Computed properties of BaTiTa2O8 (C2/m)

BaTiTa2O8 was derived from BaTiV2O8 (C2/m; itself a constructed crystal) by replacing V by Ta.

How was it computed?
HSE06: hybrid DFT (our DFT code), gave the structure
r2SCAN: meta-GGA DFT (our DFT code), relaxed for itself
AM05+U: plane-wave DFT (VASP; U = 4.2 eV on Ti d, U = 3.1 eV on V d), at the HSE06 geometry

Computing times, on virtual CPUs of a shared AMD EPYC server
Method | k-points | One run
HSE06 (our DFT code) | 5×5×3 | 63 s on 2 CPUs
HSE06 (VASP) | 3×3×2 | not given
r2SCAN (our DFT code) | 5×5×3 | 39 s on 1 CPU
AM05+U (VASP) | 5×5×3 | not given
MS0 (VASP) | 5×5×3 | not given
r2SCAN (our DFT code, second run) | 5×5×3 | 26 s on 1 CPU
Hartree-Fock (VASP) | 3×3×2 | not given
HSE06+BSE (VASP) | 5×5×3 | not given
One run is the wall time to compute the 12-atom cell from scratch, at fixed geometry with those k-points, plus any analysis of its bands, orbitals and charges, which differs between methods. Semilocal runs correct the energies, forces and stresses of HSE06 (VASP) for a coarse k-mesh, and a single run's time leaves them out. The time of a method with +BSE in its name includes its semilocal bands and screening, but not the run whose gap it borrows.

Where are the atoms?
{"space_group": "C2/m (No. 12)", "abc_angstrom": [9.163, 5.854, 7.606], "angles": [90, 91.01, 90], "sites": [["O", "4i", 0.2042, 0, 0.5508], ["O", "4i", 0.7034, 0, 0.0741], ["O", "8j", 0.0265, 0.234, 0.3174], ["Ti", "2c", 0, 0, 0.5], ["Ta", "4i", 0.6391, 0, 0.2945], ["Ba", "2a", 0, 0, 0]]}

Ba has 6 O at 2.78 to 2.79 Å; Ta has 4 O at 1.79 to 1.88 Å; Ti has 6 O at 1.90 to 1.97 Å.

What is known of its stability?
At 0 K, PBEsol in our DFT code finds it unstable, with imaginary vibration at the zone centre (down to 56i cm⁻¹).

What does the calculation predict?
Property | HSE06 | r2SCAN | AM05+U
Band gap (eV) | 4.66 | 3.51 | 3.50
Formation energy (eV/atom) | −2.999 | −3.127 | n/a
Volume per atom (Å³) | 17.00 | 16.67 | n/a

In HSE06 the gap is indirect; the valence edge is mainly O p; the conduction edge is mainly Ti d and Ta d. Hartree-Fock typically makes a semiconductor's gap 5.9 eV too wide. Hartree-Fock in the program VASP disagrees on the band gap, giving 13.48 eV. Excitons were added by the Bethe-Salpeter equation (HSE06+BSE, in VASP), on r2SCAN bands moved rigidly to the gap of HSE06. In tests, such excitons' binding energies lay 10 to 90% above those of published calculations. The ions are held still. In a polar crystal their screening weakens the real binding, at times severalfold if it is well under 1 eV. The equation's k-mesh and limited bands can put its refractive index 5% off, or 10% near the absorption edge. HSE06's gap is often 1 to 3 eV too narrow in a wide-gap crystal, and about 1 eV in a thin film, which puts the excitons too low by as much, and an index up to 15% too high. In HSE06+BSE, the lowest direct exciton's binding energy is 1.09 eV, the lowest bright exciton's energy is 3.91 eV and the mean refractive index at 589 nm is 2.03. The binding energy counts from the smallest direct gap, and that exciton is dark or weak.